Relaxed crystal structures

SrGaAsO (P63mc), relaxed in HSE06:
{"group": "P6_3mc", "cell": {"a": 4.025, "c": 11.874}, "sites": [["Sr", "2b", "1/3", "2/3", 0], ["Ga", "2a", 0, 0, 0.2195], ["As", "2b", "1/3", "2/3", 0.2943], ["O", "2a", 0, 0, 0.0632]]}

AgMgGaTe3 (Cc), relaxed in HSE06:
{"group": "Cc", "cell": {"a": 7.695, "b": 13.626, "c": 7.658, "beta": 107.6}, "sites": [["Ga", "4a", 0, 0.0796, 0], ["Ag", "4a", -0.0202, 0.4119, -0.0135], ["Mg", "4a", -0.0176, 0.7521, -0.0122], ["Te", "4a", 0.352, 0.0836, 0.1047], ["Te", "4a", 0.367, 0.4241, 0.131], ["Te", "4a", 0.3622, 0.7369, 0.1077]]}
